Relaxed structures: C2/m Zn2V2O7(110) on P63mc AlN(10-10)

3 cells of Zn2V2O7(110) on 5 of AlN(10-10), with [1-1-2] along [2-423]; the film is strained by +3.1% and −4.7% in the plane and +2.1% along its normal. The learned potential PET-MAD placed the film on the substrate, for up to three pairs of terminations. DFT then relaxed up to 6 Å on each side of the interface, with the rest of the substrate held and the rest of the film rigid, and the same atoms of each slab alone.

The interface (70 Al, 70 N, 84 O, 24 V and 24 Zn atoms), relaxed in r2SCAN+rVV10:
272
Lattice="-6.2031 4.9718 0 -3.1016 -9.9436 0 0 0 51.84" pbc="T T F"
N -6.205 -6.856 6.802
N -3.103 -6.856 6.802
N -6.205 -1.884 6.802
N -3.103 -1.884 6.802
N -6.205 3.088 6.802
Al -6.206 -5.106 6.998
Al -3.104 -5.106 6.998
Al -6.206 -0.134 6.998
Al -3.104 -0.134 6.998
Al -6.206 4.838 6.998
Al -4.653 -7.439 7.568
N -7.757 -4.367 7.631
N -4.655 -4.367 7.631
N -1.553 -4.367 7.631
Al -7.755 -2.468 7.568
Al -4.653 -2.468 7.568
Al -1.552 -2.468 7.568
N -4.655 0.605 7.631
N -1.553 0.605 7.631
Al -4.653 2.504 7.568
N -4.654 -6.879 9.441
N -7.755 -1.907 9.441
N -4.654 -1.907 9.441
N -1.552 -1.907 9.441
N -4.654 3.065 9.441
Al -7.755 -4.994 9.477
Al -4.654 -4.994 9.477
Al -7.755 -0.022 9.477
Al -4.654 -0.022 9.477
Al -1.552 -0.023 9.477
N -3.103 -9.357 10.328
Al -6.204 -7.454 10.324
Al -3.103 -7.454 10.324
N -6.205 -4.386 10.328
N -3.103 -4.386 10.328
Al -6.204 -2.482 10.324
Al -3.103 -2.482 10.324
N -6.205 0.586 10.328
N -3.103 0.586 10.328
Al -6.204 2.49 10.324
N -6.203 -6.878 12.122
N -3.102 -6.878 12.122
Al -6.203 -4.98 12.122
Al -3.102 -4.98 12.122
N -6.203 -1.906 12.122
N -3.102 -1.906 12.122
Al -6.203 -0.008 12.122
Al -3.102 -0.008 12.122
N -6.203 3.066 12.122
Al -6.203 4.963 12.122
Al -4.652 -7.466 13.018
N -7.754 -4.392 13.018
N -4.652 -4.392 13.018
N -1.551 -4.392 13.018
Al -7.754 -2.494 13.018
Al -4.652 -2.494 13.018
Al -1.551 -2.494 13.018
N -4.652 0.58 13.018
N -1.551 0.58 13.018
Al -4.652 2.478 13.018
N -4.652 -6.878 14.808
Al -7.754 -4.98 14.808
Al -4.652 -4.98 14.808
N -7.754 -1.906 14.808
N -4.652 -1.906 14.808
N -1.551 -1.906 14.808
Al -7.754 -0.008 14.808
Al -4.652 -0.008 14.808
Al -1.551 -0.008 14.808
N -4.652 3.066 14.808
N -3.102 -9.364 15.704
Al -3.102 -7.466 15.704
N -6.203 -4.392 15.704
N -3.102 -4.392 15.704
Al -6.203 -2.494 15.704
Al -3.102 -2.494 15.704
N -6.203 0.58 15.704
N -3.102 0.58 15.704
Al -6.203 2.478 15.704
Al -3.102 2.478 15.704
N -6.203 -6.878 17.494
N -3.102 -6.878 17.494
Al -6.203 -4.98 17.494
Al -3.102 -4.98 17.494
N -6.203 -1.906 17.494
N -3.102 -1.906 17.494
Al -6.203 -0.008 17.494
Al -3.102 -0.008 17.494
N -6.203 3.066 17.494
Al -6.203 4.963 17.494
Al -4.652 -7.466 18.39
N -7.754 -4.392 18.39
N -4.652 -4.392 18.39
N -1.551 -4.392 18.39
Al -7.754 -2.494 18.39
Al -4.652 -2.494 18.39
Al -1.551 -2.494 18.39
N -4.652 0.58 18.39
N -1.551 0.58 18.39
Al -4.652 2.478 18.39
N -4.649 -6.877 20.186
Al -7.758 -4.973 20.185
Al -4.644 -4.981 20.196
Al -1.559 -4.979 20.185
N -7.758 -1.906 20.192
N -4.648 -1.907 20.173
N -1.552 -1.902 20.177
Al -4.648 -0.005 20.187
Al -1.547 -0.002 20.188
N -4.657 3.069 20.171
N -3.105 -9.355 21.087
Al -3.108 -7.462 21.09
N -6.199 -4.399 21.061
N -3.092 -4.397 21.125
Al -6.193 -2.514 21.051
Al -3.101 -2.499 21.058
N -6.217 0.589 21.053
N -3.093 0.571 21.079
Al -6.203 2.485 21.056
Al -3.109 2.464 21.053
N -6.253 -6.888 22.834
N -6.169 -1.91 22.838
Al -6.179 -0.022 22.841
N -3.109 -6.844 22.922
Al -6.263 -4.988 22.874
Al -9.266 -4.938 22.92
N -3.093 -1.914 22.852
Al -3.111 -0.006 22.913
N -6.196 3.1 22.858
Al -3.083 -4.962 22.969
Al -7.721 -2.549 23.643
Al -1.529 -2.492 23.642
Al -4.684 2.339 23.648
Al -4.707 -7.437 23.705
N -7.74 -4.352 23.743
N -4.697 -4.407 23.737
Al -4.627 -2.538 23.696
N -4.676 0.515 23.681
N -1.484 -4.333 23.826
N -1.547 0.648 23.767
O -7.401 -1.76 25.276
O -1.717 -1.762 25.324
O -5.245 -6.755 25.385
O -4.744 2.493 25.473
Zn -5.139 -4.648 25.642
O -4.238 -2.615 25.571
Zn -6.856 0.195 25.596
Zn -1.251 0.216 25.651
O -3.135 -8.308 26.272
V -3.366 2.541 26.41
V -2.79 -2.443 26.457
V -7.862 -2.745 26.6
O -6.605 -3.897 26.94
O -2.724 1.039 26.943
O -1.95 -3.815 27.073
O -5.71 -0.235 27.229
O -0.336 -0.729 27.27
O -4.339 -5.262 27.399
O -3.197 -1.445 27.793
O -6.986 -6.569 27.85
O -8.096 -1.653 27.95
V -4.765 -0.824 28.479
V -5.503 3.894 28.477
V -3.436 -5.968 28.586
Zn -6.45 -3.843 28.915
Zn -2.381 1.166 28.923
Zn -1.463 -3.687 29.044
O -8.198 -4.648 29.314
O -5.344 -2.245 29.32
O -4.301 -7.273 29.374
O -4.07 0.367 29.443
O -6.323 2.658 29.425
O -2.94 -4.796 29.681
O -6.445 0.12 30.242
O -5.443 -4.789 30.315
O -1.306 0.163 30.31
O -2.672 -2.321 30.462
O -3.732 2.685 30.497
O -7.83 -2.363 30.551
Zn -3.312 -8.193 30.974
Zn -4.345 -3.221 30.974
Zn -5.379 1.751 30.974
V -5.845 -6.183 31.268
V -6.879 -1.211 31.268
V -1.709 -1.211 31.268
O -4.617 -6.991 32.166
O -5.651 -2.02 32.166
O -6.685 2.952 32.166
O -6.86 -5.447 32.489
O -7.894 -0.476 32.489
O -2.724 -0.476 32.489
O -2.903 -8.874 32.812
O -3.936 -3.902 32.812
O -4.97 1.07 32.812
V -7.875 -4.711 33.706
V -2.706 -4.711 33.706
V -3.74 0.261 33.706
Zn -4.207 -7.675 34.003
Zn -5.241 -2.703 34.003
Zn -6.275 2.268 34.003
O -6.862 -3.669 34.516
O -1.692 -3.669 34.516
O -2.726 1.303 34.516
O -3.133 -6.114 34.659
O -4.167 -1.142 34.659
O -5.2 3.83 34.659
O -3.085 -8.734 35.455
O -4.119 -3.763 35.455
O -5.152 1.209 35.455
O -5.557 -6.211 35.597
O -6.591 -1.24 35.597
O -1.422 -1.24 35.597
Zn -8.208 -2.211 36.108
Zn -3.039 -2.211 36.108
Zn -4.072 2.761 36.108
V -4.538 -5.172 36.402
V -5.572 -0.201 36.402
V -0.402 -0.201 36.402
O -3.31 -5.981 37.3
O -4.344 -1.009 37.3
O -5.378 3.963 37.3
O -5.553 -4.437 37.624
O -6.587 0.535 37.624
O -1.418 0.535 37.624
O -7.799 -2.892 37.946
O -2.63 -2.892 37.946
O -3.663 2.08 37.946
V -6.568 -3.7 38.841
V -1.399 -3.7 38.841
V -2.433 1.272 38.841
Zn -2.9 -6.665 39.137
Zn -3.934 -1.693 39.137
Zn -4.968 3.279 39.137
O -4.521 -7.63 39.651
O -5.555 -2.658 39.651
O -6.589 2.314 39.651
O -7.127 -5.03 39.798
O -1.957 -5.03 39.798
O -2.991 -0.058 39.798
O -8.101 -2.585 40.744
O -2.932 -2.585 40.744
O -3.966 2.387 40.744
O -4.463 -5.099 40.89
O -5.497 -0.127 40.89
O -0.327 -0.127 40.89
Zn -6.121 -5.957 41.456
Zn -7.154 -0.985 41.456
Zn -1.985 -0.986 41.456
V -8.683 -3.958 41.656
V -3.514 -3.958 41.656
V -4.548 1.014 41.656
O -7.413 -4.73 42.498
O -2.244 -4.73 42.498
O -3.278 0.241 42.498
O -3.519 -8.224 42.856
O -4.553 -3.252 42.856
O -5.587 1.72 42.856
O -5.659 -6.463 43.444
O -6.693 -1.491 43.444
O -1.524 -1.491 43.444
V -4.412 -7.43 44.155
V -5.446 -2.459 44.155
V -6.48 2.513 44.155
Zn -7.022 -5.299 44.374
Zn -1.853 -5.299 44.374
Zn -2.887 -0.327 44.374
O -3.296 -6.443 44.95
O -4.329 -1.471 44.95
O -5.363 3.501 44.95
O -6.143 -3.707 45.051
O -7.177 1.265 45.051
O -2.007 1.265 45.051

The strained slab of C2/m Zn2V2O7(110) alone (84 O, 24 V and 24 Zn atoms), relaxed in r2SCAN+rVV10:
132
Lattice="-6.2031 4.9718 0 -3.1016 -9.9436 0 0 0 33.6" pbc="T T F"
O -6.233 -6.222 6.795
O -2.097 -1.25 6.795
O -7.267 -1.249 6.796
O -2.862 -8.463 6.893
O -3.896 -3.492 6.893
O -4.931 1.481 6.894
Zn -5.344 -4.633 7.474
Zn -6.379 0.34 7.475
Zn -1.209 0.339 7.473
V -7.951 -2.504 7.695
V -2.782 -2.503 7.695
V -3.815 2.468 7.695
O -6.705 -3.466 8.414
O -1.537 -3.465 8.415
O -2.57 1.505 8.414
O -2.641 -6.699 8.997
O -3.677 -1.726 8.995
O -4.708 3.245 8.997
O -4.947 -5.203 9.344
O -5.983 -0.231 9.345
O -0.812 -0.232 9.344
V -3.683 -5.978 10.195
V -4.717 -1.005 10.194
V -5.75 3.966 10.195
Zn -6.242 -3.98 10.403
Zn -7.277 0.993 10.404
Zn -2.106 0.992 10.403
O -7.898 -4.843 10.961
O -2.729 -4.844 10.962
O -3.762 0.128 10.96
O -4.266 -7.341 11.11
O -5.299 -2.37 11.109
O -6.333 2.603 11.11
O -5.252 -4.891 12.053
O -6.286 0.08 12.053
O -1.116 0.08 12.053
O -7.84 -2.33 12.238
O -2.67 -2.331 12.238
O -3.704 2.642 12.238
Zn -3.292 -8.218 12.73
Zn -4.326 -3.247 12.73
Zn -5.359 1.725 12.73
V -5.825 -6.208 13.024
V -6.859 -1.236 13.024
V -1.689 -1.236 13.024
O -4.597 -7.017 13.921
O -5.631 -2.045 13.921
O -6.665 2.927 13.921
O -6.84 -5.473 14.245
O -7.874 -0.501 14.245
O -2.705 -0.501 14.245
O -2.883 -8.899 14.567
O -3.917 -3.928 14.567
O -4.95 1.044 14.567
V -7.855 -4.736 15.462
V -2.686 -4.736 15.462
V -3.72 0.236 15.462
Zn -4.187 -7.701 15.758
Zn -5.221 -2.729 15.758
Zn -6.255 2.243 15.758
O -6.842 -3.694 16.272
O -1.673 -3.694 16.272
O -2.707 1.278 16.272
O -3.113 -6.14 16.415
O -4.147 -1.168 16.415
O -5.181 3.804 16.415
O -3.065 -8.76 17.211
O -4.099 -3.788 17.211
O -5.133 1.184 17.211
O -5.537 -6.237 17.353
O -6.571 -1.265 17.353
O -1.402 -1.265 17.353
Zn -8.188 -2.236 17.864
Zn -3.019 -2.236 17.864
Zn -4.053 2.736 17.864
V -4.518 -5.198 18.158
V -5.552 -0.226 18.158
V -0.383 -0.226 18.158
O -3.291 -6.006 19.056
O -4.324 -1.035 19.056
O -5.358 3.937 19.056
O -5.533 -4.463 19.38
O -6.567 0.509 19.38
O -1.398 0.509 19.38
O -7.779 -2.917 19.702
O -2.61 -2.917 19.702
O -3.644 2.055 19.702
V -6.549 -3.726 20.596
V -1.379 -3.726 20.596
V -2.413 1.246 20.596
Zn -2.88 -6.69 20.893
Zn -3.914 -1.718 20.893
Zn -4.948 3.253 20.893
O -4.501 -7.656 21.407
O -5.535 -2.684 21.407
O -6.569 2.288 21.407
O -7.107 -5.055 21.554
O -1.938 -5.055 21.554
O -2.971 -0.083 21.554
O -8.081 -2.61 22.5
O -2.912 -2.61 22.5
O -3.946 2.361 22.5
O -4.443 -5.125 22.646
O -5.477 -0.153 22.646
O -0.308 -0.153 22.646
Zn -6.101 -5.983 23.212
Zn -7.135 -1.011 23.212
Zn -1.965 -1.011 23.212
V -8.663 -3.984 23.411
V -3.494 -3.984 23.411
V -4.528 0.988 23.411
O -7.394 -4.756 24.253
O -2.224 -4.756 24.253
O -3.258 0.216 24.253
O -3.499 -8.249 24.612
O -4.533 -3.278 24.612
O -5.567 1.694 24.612
O -5.64 -6.489 25.2
O -6.674 -1.517 25.2
O -1.504 -1.517 25.2
V -4.392 -7.456 25.911
V -5.426 -2.484 25.911
V -6.46 2.488 25.911
Zn -7.002 -5.325 26.13
Zn -1.833 -5.325 26.13
Zn -2.867 -0.353 26.13
O -3.276 -6.468 26.706
O -4.31 -1.497 26.706
O -5.344 3.475 26.706
O -6.123 -3.732 26.806
O -7.157 1.24 26.806
O -1.988 1.24 26.806
